Relaxed surfaces of Sc4Os2SnBa (Cmcm)

Miller indices refer to the conventional cell with roughly a = 4.7 Å, b = 34.6 Å, c = 4.7 Å. A slab's termination, or an adsorbate's site, needn't be the most stable one. Unless it was free, the lattice is the bulk crystal's, which may come from another functional.

A (010) slab (2 Ba, 4 Os, 8 Sc and 2 Sn atoms), relaxed in r2SCAN+rVV10:
16
Lattice="4.6496 0 0 0 4.6462 0 0 0 30.6715" pbc="T T F"
Ba 3.487 0 7.89
Sn 1.162 2.323 9.114
Sc 1.162 0 11.029
Sc 3.487 2.323 11.031
Os 3.487 0 12.568
Os 1.162 2.323 12.593
Sc 1.162 0 14.032
Sc 3.487 2.323 14.045
Sc 3.487 0 16.639
Sc 1.162 2.323 16.627
Os 1.162 0 18.104
Os 3.487 2.323 18.078
Sc 3.487 0 19.642
Sc 1.162 2.323 19.64
Sn 3.487 2.323 21.557
Ba 1.162 0 22.781

A (010) slab with Os4Sc8 beyond the crystal's formula (2 Ba, 8 Os, 16 Sc and 2 Sn atoms), relaxed in r2SCAN+rVV10:
28
Lattice="4.6496 0 0 0 4.6462 0 0 0 41.8985" pbc="T T F"
Sc 3.487 0 7.885
Sc 1.162 2.323 7.88
Os 1.162 0 9.366
Os 3.487 2.323 9.367
Sc 3.487 0 10.895
Sc 1.162 2.323 10.882
Sc 1.162 0 13.519
Sc 3.487 2.323 13.519
Os 3.487 0 14.97
Os 1.162 2.323 14.999
Sc 1.162 0 16.529
Sc 3.487 2.323 16.528
Sn 3.487 0 18.473
Ba 1.162 2.323 19.648
Ba 3.487 0 22.25
Sn 1.162 2.323 23.426
Sc 1.162 0 25.37
Sc 3.487 2.323 25.369
Os 3.487 0 26.899
Os 1.162 2.323 26.928
Sc 1.162 0 28.379
Sc 3.487 2.323 28.379
Sc 3.487 0 31.016
Sc 1.162 2.323 31.004
Os 1.162 0 32.532
Os 3.487 2.323 32.532
Sc 3.487 0 34.018
Sc 1.162 2.323 34.014
